Relaxed crystal structures

Y2Ir5B4 (Fmmm), relaxed in r2SCAN:
{"group": "Fmmm", "cell": {"a": 5.479, "b": 9.722, "c": 11.366}, "sites": [["Y", "8i", 0, 0, 0.3602], ["Ir", "4a", 0, 0, 0], ["Ir", "8e", 0.25, 0.25, 0], ["Ir", "8f", 0.25, 0.25, 0.25], ["B", "16m", 0, 0.1559, 0.1331]]}

Y2Ir5B4 (Fmmm), relaxed in PBEsol:
{"group": "Fmmm", "cell": {"a": 5.447, "b": 9.672, "c": 11.312}, "sites": [["Y", "8i", 0, 0, 0.3599], ["Ir", "4a", 0, 0, 0], ["Ir", "8e", 0.25, 0.25, 0], ["Ir", "8f", 0.25, 0.25, 0.25], ["B", "16m", 0, 0.1544, 0.1338]]}

Y2Ir2Ga (Immm), relaxed in r2SCAN:
{"group": "Immm", "cell": {"a": 4.119, "b": 5.8, "c": 8.415}, "sites": [["Y", "4i", 0, 0, 0.3009], ["Ir", "4g", 0, 0.2619, 0], ["Ga", "2b", 0, 0.5, 0.5]]}

Y2Ir2Ga (C2/c), relaxed in r2SCAN:
{"group": "C2/c", "cell": {"a": 10.003, "b": 5.43, "c": 7.693, "beta": 104.06}, "sites": [["Y", "8f", 0.3548, 0.1511, 0.3522], ["Ir", "8f", 0.1353, 0.1458, 0.0084], ["Ga", "4e", 0, 0.1305, 0.25]]}
